Relaxed crystal structures

Cs3BeF5 (I4/mcm), relaxed in r2SCAN:
{"group": "I4/mcm", "cell": {"a": 7.915, "c": 11.775}, "sites": [["Cs", "4a", 0, 0, 0.25], ["Cs", "8h", 0.6804, 0.1804, 0], ["Be", "4b", 0, 0.5, 0.25], ["F", "4c", 0, 0, 0], ["F", "16l", 0.1135, 0.6135, 0.1729]]}
